Relaxed structures from a DFT study of the reaction aniline → NHPh* + H* (dissociative adsorption) on bare W(110)

They can include metastable forms and reference structures, such as a clean host or a free molecule. Learned potentials proposed many of the starting structures, and made any amorphous part.

A slab (C6H7NW64), relaxed in r2SCAN+rVV10 with the first 32 atoms held:
78
Lattice="10.9511 0 0 -3.6504 10.3248 0 0 0 22.5" pbc="T T F"
W 0.913 1.291 6
W 3.65 1.291 6
W 6.388 1.291 6
W 9.126 1.291 6
W 0 3.872 6
W 2.738 3.872 6
W 5.475 3.872 6
W 8.213 3.872 6
W -0.913 6.453 6
W 1.825 6.453 6
W 4.563 6.453 6
W 7.301 6.453 6
W -1.825 9.034 6
W 0.913 9.034 6
W 3.65 9.034 6
W 6.388 9.034 6
W 0 0 8.235
W 2.738 0 8.235
W 5.476 0 8.235
W 8.213 0 8.235
W -0.913 2.581 8.235
W 1.825 2.581 8.235
W 4.563 2.581 8.235
W 7.301 2.581 8.235
W -1.825 5.162 8.235
W 0.913 5.162 8.235
W 3.65 5.162 8.235
W 6.388 5.162 8.235
W -2.738 7.744 8.235
W 0 7.744 8.235
W 2.738 7.744 8.235
W 5.475 7.744 8.235
W 0.908 1.306 10.483
W 3.643 1.299 10.481
W 6.397 1.28 10.484
W 9.128 1.276 10.468
W 0.02 3.872 10.469
W 2.751 3.875 10.477
W 5.478 3.869 10.472
W 8.222 3.862 10.479
W 4.569 6.45 10.485
W 7.305 6.447 10.468
W -0.912 6.453 10.467
W 1.826 6.454 10.484
W -1.837 9.043 10.479
W 0.913 9.035 10.474
W 3.643 9.024 10.465
W 6.372 9.029 10.471
W 5.47 -0.001 12.639
W 4.575 2.578 12.64
W -1.817 5.181 12.63
W 0.919 5.176 12.611
W 3.658 5.159 12.644
W 6.404 5.152 12.641
W -2.718 7.716 12.627
W 0.009 7.742 12.649
W 2.743 7.748 12.631
W 5.486 7.73 12.624
W -0.881 10.296 12.623
W 1.835 2.561 12.735
W 7.272 2.617 12.654
W 10.015 2.596 12.694
W -3.622 10.28 12.748
W 4.572 10.313 12.739
C 8.549 1.881 14.599
C 0.041 1.685 14.778
C -0.038 0.235 14.915
C 8.382 0.449 14.886
N 1.338 2.303 14.943
H 7.677 2.501 14.894
C 9.839 2.533 14.871
C 5.925 9.975 14.872
H 5.853 8.958 15.247
H 2.006 1.703 15.417
H 1.281 3.194 15.424
H -1.07 3.473 15.409
H 7.53 0.119 15.469
H -2.932 10.055 15.507

A slab (C6H7NW64), relaxed in r2SCAN+rVV10 with the first 32 atoms held:
78
Lattice="10.9511 0 0 -3.6504 10.3248 0 0 0 22.5" pbc="T T F"
W 0.913 1.291 6
W 3.65 1.291 6
W 6.388 1.291 6
W 9.126 1.291 6
W 0 3.872 6
W 2.738 3.872 6
W 5.475 3.872 6
W 8.213 3.872 6
W -0.913 6.453 6
W 1.825 6.453 6
W 4.563 6.453 6
W 7.301 6.453 6
W -1.825 9.034 6
W 0.913 9.034 6
W 3.65 9.034 6
W 6.388 9.034 6
W 0 0 8.235
W 2.738 0 8.235
W 5.476 0 8.235
W 8.213 0 8.235
W -0.913 2.581 8.235
W 1.825 2.581 8.235
W 4.563 2.581 8.235
W 7.301 2.581 8.235
W -1.825 5.162 8.235
W 0.913 5.162 8.235
W 3.65 5.162 8.235
W 6.388 5.162 8.235
W -2.738 7.744 8.235
W 0 7.744 8.235
W 2.738 7.744 8.235
W 5.475 7.744 8.235
W 0.916 1.287 10.468
W 3.663 1.28 10.479
W 6.387 1.292 10.489
W 9.122 1.308 10.471
W 0.007 3.87 10.482
W 2.747 3.865 10.477
W 5.49 3.863 10.479
W 8.223 3.88 10.462
W 1.829 6.447 10.482
W -0.911 6.452 10.486
W 4.567 6.451 10.468
W 7.302 6.455 10.473
W -1.827 9.033 10.473
W 0.908 9.023 10.462
W 3.633 9.032 10.471
W 6.376 9.042 10.485
W -0.901 2.568 12.63
W 1.814 2.57 12.625
W -1.823 5.163 12.626
W 3.658 5.177 12.625
W 6.397 5.178 12.625
W 0 7.741 12.626
W 2.754 7.737 12.63
W 5.508 7.717 12.634
W -3.615 10.303 12.634
W -0.924 10.312 12.625
W 4.522 2.61 12.714
W 7.311 2.593 12.723
W 0.922 5.156 12.652
W -2.73 7.738 12.655
W 1.817 10.311 12.723
W 4.597 10.3 12.755
C 8.215 1.527 14.775
C 5.766 1.731 14.821
C 3.124 9.814 14.774
C 8.114 0.07 14.903
C 5.583 0.304 14.915
C 7.05 2.379 14.916
N 4.611 2.547 14.959
H 9.159 1.954 15.118
H 3.036 8.782 15.117
H 3.815 2.08 15.375
H 4.786 3.454 15.375
H 7.132 3.307 15.47
H 5.205 9.871 15.495
H 1.085 10.243 15.471

A slab (C6H7NW64), relaxed in r2SCAN+rVV10 with the first 32 atoms held:
78
Lattice="10.9511 0 0 -3.6504 10.3248 0 0 0 22.5" pbc="T T F"
W 0.913 1.291 6
W 3.65 1.291 6
W 6.388 1.291 6
W 9.126 1.291 6
W 0 3.872 6
W 2.738 3.872 6
W 5.475 3.872 6
W 8.213 3.872 6
W -0.913 6.453 6
W 1.825 6.453 6
W 4.563 6.453 6
W 7.301 6.453 6
W -1.825 9.034 6
W 0.913 9.034 6
W 3.65 9.034 6
W 6.388 9.034 6
W 0 0 8.235
W 2.738 0 8.235
W 5.476 0 8.235
W 8.213 0 8.235
W -0.913 2.581 8.235
W 1.825 2.581 8.235
W 4.563 2.581 8.235
W 7.301 2.581 8.235
W -1.825 5.162 8.235
W 0.913 5.162 8.235
W 3.65 5.162 8.235
W 6.388 5.162 8.235
W -2.738 7.744 8.235
W 0 7.744 8.235
W 2.738 7.744 8.235
W 5.475 7.744 8.235
W 0.92 1.301 10.466
W 3.655 1.286 10.486
W 6.392 1.289 10.472
W 9.139 1.285 10.484
W 0 3.871 10.474
W 2.737 3.871 10.484
W 5.477 3.858 10.477
W 8.203 3.876 10.481
W 4.569 6.434 10.469
W -0.925 6.462 10.48
W 1.825 6.452 10.467
W 7.284 6.453 10.483
W 0.92 9.032 10.468
W 3.662 9.029 10.478
W 6.403 9.037 10.469
W -1.825 9.051 10.471
W -0.914 2.586 12.64
W 1.822 2.575 12.632
W 4.568 2.575 12.644
W 7.307 2.571 12.64
W -1.787 5.142 12.623
W 0.917 5.155 12.649
W 3.64 5.151 12.611
W 0.033 7.734 12.627
W 2.723 7.73 12.63
W -0.896 10.319 12.624
W 1.84 10.314 12.641
W 8.17 0.015 12.654
W 6.41 5.161 12.736
W -2.686 7.732 12.747
W 5.453 7.761 12.693
W -3.637 10.32 12.739
C 5.64 9.383 14.599
C 6.639 7.144 14.779
N 6.489 5.715 14.943
C 7.98 7.702 14.915
C 5.456 7.949 14.87
C -2.866 9.158 14.872
H 4.765 9.998 14.895
C 6.934 10.017 14.887
H -1.931 9.565 15.248
H 7.277 5.285 15.418
H 5.629 5.472 15.425
H 4.584 7.596 15.409
H 10.612 0.607 15.468
H -2.243 7.157 15.507

A slab (C6H7NW64), relaxed in r2SCAN+rVV10 with the first 32 atoms held:
78
Lattice="10.9511 0 0 -3.6504 10.3248 0 0 0 22.5" pbc="T T F"
W 0.913 1.291 6
W 3.65 1.291 6
W 6.388 1.291 6
W 9.126 1.291 6
W 0 3.872 6
W 2.738 3.872 6
W 5.476 3.872 6
W 8.213 3.872 6
W -0.913 6.453 6
W 1.825 6.453 6
W 4.563 6.453 6
W 7.301 6.453 6
W -1.825 9.034 6
W 0.913 9.034 6
W 3.65 9.034 6
W 6.388 9.034 6
W 0 0 8.235
W 2.738 0 8.235
W 5.476 0 8.235
W 8.213 0 8.235
W -0.913 2.581 8.235
W 1.825 2.581 8.235
W 4.563 2.581 8.235
W 7.301 2.581 8.235
W -1.825 5.162 8.235
W 0.913 5.162 8.235
W 3.65 5.162 8.235
W 6.388 5.162 8.235
W -2.738 7.744 8.235
W 0 7.744 8.235
W 2.738 7.744 8.235
W 5.476 7.744 8.235
W 0.912 1.29 10.483
W 3.652 1.277 10.477
W 6.378 1.295 10.48
W 9.126 1.289 10.473
W 0 3.871 10.467
W 2.744 3.853 10.469
W 5.459 3.871 10.482
W 8.201 3.88 10.479
W 1.837 6.448 10.478
W -0.905 6.451 10.467
W 4.577 6.456 10.468
W 7.301 6.469 10.47
W -1.82 9.029 10.485
W 0.916 9.033 10.472
W 3.663 9.029 10.484
W 6.396 9.044 10.465
W 8.212 0.005 12.639
W -0.908 2.574 12.648
W 1.814 2.57 12.611
W 7.339 2.561 12.622
W 0.898 5.148 12.629
W -1.792 5.153 12.627
W -2.722 7.738 12.624
W 0.014 7.732 12.641
W -0.907 10.319 12.644
W 1.832 10.314 12.639
W 7.298 10.319 12.631
W 4.585 2.579 12.735
W 3.629 5.18 12.693
W 6.44 5.15 12.746
W 5.49 7.739 12.738
W 2.694 7.758 12.653
C 3.811 6.797 14.602
C 4.813 4.56 14.778
N 4.665 3.131 14.942
C 6.154 5.12 14.914
C 3.629 5.364 14.872
C 6.258 6.575 14.871
H 2.936 7.411 14.897
C 5.106 7.434 14.885
H 7.193 6.984 15.246
H 5.455 2.702 15.414
H 3.807 2.887 15.426
H 2.756 5.007 15.405
H 6.883 4.575 15.506
H 5.133 8.348 15.466

A slab (C6H7NW64), relaxed in r2SCAN+rVV10 with the first 32 atoms held:
78
Lattice="10.9511 0 0 -3.6504 10.3248 0 0 0 22.5" pbc="T T F"
W 0.913 1.291 6
W 3.65 1.291 6
W 6.388 1.291 6
W 9.126 1.291 6
W 0 3.872 6
W 2.738 3.872 6
W 5.475 3.872 6
W 8.213 3.872 6
W -0.913 6.453 6
W 1.825 6.453 6
W 4.563 6.453 6
W 7.301 6.453 6
W -1.825 9.034 6
W 0.913 9.034 6
W 3.65 9.034 6
W 6.388 9.034 6
W 0 0 8.235
W 2.738 0 8.235
W 5.476 0 8.235
W 8.213 0 8.235
W -0.913 2.581 8.235
W 1.825 2.581 8.235
W 4.563 2.581 8.235
W 7.301 2.581 8.235
W -1.825 5.162 8.235
W 0.913 5.162 8.235
W 3.65 5.162 8.235
W 6.388 5.162 8.235
W -2.738 7.744 8.235
W 0 7.744 8.235
W 2.738 7.744 8.235
W 5.475 7.744 8.235
W 0.917 1.293 10.464
W 3.649 1.299 10.484
W 6.39 1.287 10.484
W 9.138 1.285 10.465
W -0.01 3.878 10.481
W 2.72 3.884 10.484
W 5.459 3.875 10.484
W 8.188 3.855 10.451
W 4.565 6.446 10.473
W 7.306 6.432 10.482
W -0.915 6.455 10.479
W 1.809 6.46 10.494
W -1.798 9.036 10.476
W 0.924 9.044 10.469
W 3.66 9.034 10.47
W 6.408 9.018 10.481
W -0.001 0.017 12.625
W 2.749 0.042 12.615
W 5.484 0.016 12.628
W -0.893 2.541 12.627
W 7.317 2.513 12.588
W 1.805 2.601 12.639
W 3.635 5.184 12.648
W 2.791 7.768 12.614
W 5.487 7.754 12.637
W 4.583 10.32 12.644
W 4.568 2.577 12.662
W 9.101 5.096 12.677
W 0.905 5.184 12.728
W 6.372 5.225 12.732
W -2.722 7.773 12.736
W 0.043 7.77 12.752
H 4.906 4.258 13.749
N 7.685 5.033 14.431
C 8.723 5.956 14.691
C -0.885 5.378 14.779
C 0.247 6.313 14.767
C -2.516 7.375 14.896
C -1.342 8.226 14.924
H 7.787 4.174 14.967
C -0.009 7.722 14.988
H 1.197 5.956 15.169
H -0.769 4.452 15.333
H -1.49 9.252 15.252
H 0.764 8.348 15.41
H 7.577 7.65 15.498

A slab (C6H7NW64), relaxed in r2SCAN+rVV10 with the first 32 atoms held:
78
Lattice="10.9511 0 0 -3.6504 10.3248 0 0 0 22.5" pbc="T T F"
W 0.913 1.291 6
W 3.65 1.291 6
W 6.388 1.291 6
W 9.126 1.291 6
W 0 3.872 6
W 2.738 3.872 6
W 5.475 3.872 6
W 8.213 3.872 6
W -0.913 6.453 6
W 1.825 6.453 6
W 4.563 6.453 6
W 7.301 6.453 6
W -1.825 9.034 6
W 0.913 9.034 6
W 3.65 9.034 6
W 6.388 9.034 6
W 0 0 8.235
W 2.738 0 8.235
W 5.476 0 8.235
W 8.213 0 8.235
W -0.913 2.581 8.235
W 1.825 2.581 8.235
W 4.563 2.581 8.235
W 7.301 2.581 8.235
W -1.825 5.162 8.235
W 0.913 5.162 8.235
W 3.65 5.162 8.235
W 6.388 5.162 8.235
W -2.738 7.744 8.235
W 0 7.744 8.235
W 2.738 7.744 8.235
W 5.475 7.744 8.235
W 0.916 1.296 10.477
W 3.654 1.308 10.471
W 6.395 1.29 10.478
W 9.138 1.284 10.466
W -0.006 3.88 10.48
W 2.729 3.879 10.485
W 5.46 3.863 10.488
W 8.212 3.869 10.483
W 4.565 6.441 10.49
W 7.293 6.419 10.461
W -0.917 6.47 10.496
W 1.807 6.462 10.491
W 0.922 9.042 10.468
W 3.657 9.023 10.47
W 6.399 9.028 10.474
W -1.793 9.052 10.462
W 2.782 0.028 12.629
W 7.32 2.517 12.611
W 10.037 2.547 12.641
W 1.809 2.588 12.637
W 0.917 5.153 12.645
W 2.728 7.746 12.645
W 8.129 7.758 12.599
W 1.86 10.323 12.62
W 4.59 10.29 12.646
W 10.927 0.002 12.668
W 4.567 2.562 12.657
W 6.4 5.148 12.728
W 9.108 5.095 12.698
W 3.645 5.17 12.663
W 5.451 7.748 12.658
W 0.045 7.772 12.82
H 4.923 4.239 13.76
N 7.862 5.263 14.43
C -2.599 8.985 14.511
C 8.51 6.516 14.628
C -1.108 9.028 14.604
C 7.688 7.704 14.734
C -1.01 6.575 14.936
H -3.145 9.869 14.897
C -0.377 7.844 15.032
H -0.686 9.967 14.997
H 8.021 4.566 15.15
H 6.704 7.642 15.195
H -0.53 5.709 15.38
H 0.546 7.946 15.585

A slab (C6H7NW64), relaxed in r2SCAN+rVV10 with the first 32 atoms held:
78
Lattice="10.9511 0 0 -3.6504 10.3248 0 0 0 22.5" pbc="T T F"
W 0.913 1.291 6
W 3.65 1.291 6
W 6.388 1.291 6
W 9.126 1.291 6
W 0 3.872 6
W 2.738 3.872 6
W 5.475 3.872 6
W 8.213 3.872 6
W -0.913 6.453 6
W 1.825 6.453 6
W 4.563 6.453 6
W 7.301 6.453 6
W -1.825 9.034 6
W 0.913 9.034 6
W 3.65 9.034 6
W 6.388 9.034 6
W 0 0 8.235
W 2.738 0 8.235
W 5.476 0 8.235
W 8.213 0 8.235
W -0.913 2.581 8.235
W 1.825 2.581 8.235
W 4.563 2.581 8.235
W 7.301 2.581 8.235
W -1.825 5.162 8.235
W 0.913 5.162 8.235
W 3.65 5.162 8.235
W 6.388 5.162 8.235
W -2.738 7.744 8.235
W 0 7.744 8.235
W 2.738 7.744 8.235
W 5.475 7.744 8.235
W 0.885 1.269 10.439
W 3.645 1.296 10.484
W 6.37 1.305 10.493
W 9.109 1.279 10.457
W -0.003 3.859 10.461
W 2.747 3.898 10.483
W 5.463 3.884 10.492
W 8.221 3.863 10.485
W -0.89 6.434 10.496
W 7.317 6.447 10.481
W 1.849 6.459 10.472
W 4.581 6.476 10.457
W -1.818 9.02 10.473
W 0.915 9.038 10.475
W 3.645 9.041 10.484
W 6.396 9.03 10.483
W 1.799 2.469 12.607
W 6.423 5.184 12.627
W -2.709 7.732 12.647
W 2.753 7.747 12.625
W 5.486 7.742 12.633
W 0.031 7.761 12.63
W -0.887 10.29 12.643
W 4.566 10.319 12.62
W 7.305 10.3 12.615
W 5.47 0.039 12.684
W 7.287 2.599 12.662
W 10.004 2.551 12.709
W 0.921 5.117 12.749
W -1.794 5.175 12.679
W 3.676 5.193 12.692
W 4.554 2.627 12.752
H 5.808 1.672 13.833
N 3.54 3.97 14.404
C 2.117 3.727 14.58
C 0.346 1.982 14.75
C 1.767 2.322 14.767
C -0.261 4.394 14.802
C -0.668 2.987 14.891
C 1.143 4.78 14.896
H 0.102 0.974 15.098
H -0.977 5.112 15.21
H 2.467 1.681 15.294
H 4.057 4.139 15.262
H 9.387 2.751 15.45
H 1.44 5.66 15.452

A slab (C6H7NW64), relaxed in r2SCAN+rVV10 with the first 32 atoms held:
78
Lattice="10.9511 0 0 -3.6504 10.3248 0 0 0 22.5" pbc="T T F"
W 0.913 1.291 6
W 3.65 1.291 6
W 6.388 1.291 6
W 9.126 1.291 6
W 0 3.872 6
W 2.738 3.872 6
W 5.476 3.872 6
W 8.213 3.872 6
W -0.913 6.453 6
W 1.825 6.453 6
W 4.563 6.453 6
W 7.301 6.453 6
W -1.825 9.034 6
W 0.913 9.034 6
W 3.65 9.034 6
W 6.388 9.034 6
W 0 0 8.235
W 2.738 0 8.235
W 5.476 0 8.235
W 8.213 0 8.235
W -0.913 2.581 8.235
W 1.825 2.581 8.235
W 4.563 2.581 8.235
W 7.301 2.581 8.235
W -1.825 5.162 8.235
W 0.913 5.162 8.235
W 3.65 5.162 8.235
W 6.388 5.162 8.235
W -2.738 7.744 8.235
W 0 7.744 8.235
W 2.738 7.744 8.235
W 5.476 7.744 8.235
W 2.71 3.85 10.441
W 0.919 1.288 10.484
W 3.656 1.277 10.471
W 6.389 1.296 10.478
W 9.12 1.299 10.483
W -0.018 3.861 10.457
W 5.47 3.878 10.493
W 8.194 3.886 10.491
W -0.907 6.448 10.485
W 1.82 6.442 10.458
W 4.573 6.477 10.486
W 7.29 6.467 10.491
W -1.809 9.029 10.481
W 0.934 9.016 10.494
W 3.674 9.04 10.471
W 6.408 9.058 10.458
W 0.004 0.001 12.632
W 5.501 0.011 12.629
W 1.826 2.56 12.611
W 10.017 2.594 12.622
W 3.604 5.059 12.607
W 9.104 5.191 12.64
W -2.703 7.758 12.627
W -0.884 10.319 12.645
W 4.568 10.321 12.621
W 4.566 2.538 12.661
W 7.295 2.615 12.67
W 0.878 5.136 12.707
W 2.743 7.702 12.748
W 0.034 7.766 12.686
W 5.496 7.773 12.691
W 6.395 5.221 12.777
H 6.076 3.506 13.808
N 5.349 6.552 14.407
C 3.924 6.318 14.582
C 2.147 4.584 14.778
C 3.567 4.915 14.773
C 1.546 6.996 14.784
C 1.137 5.589 14.896
C 2.955 7.377 14.893
H 1.898 3.578 15.125
H 0.832 7.717 15.192
H 4.266 4.275 15.303
H 5.863 6.74 15.263
H 0.23 5.36 15.441
H 3.252 8.248 15.464
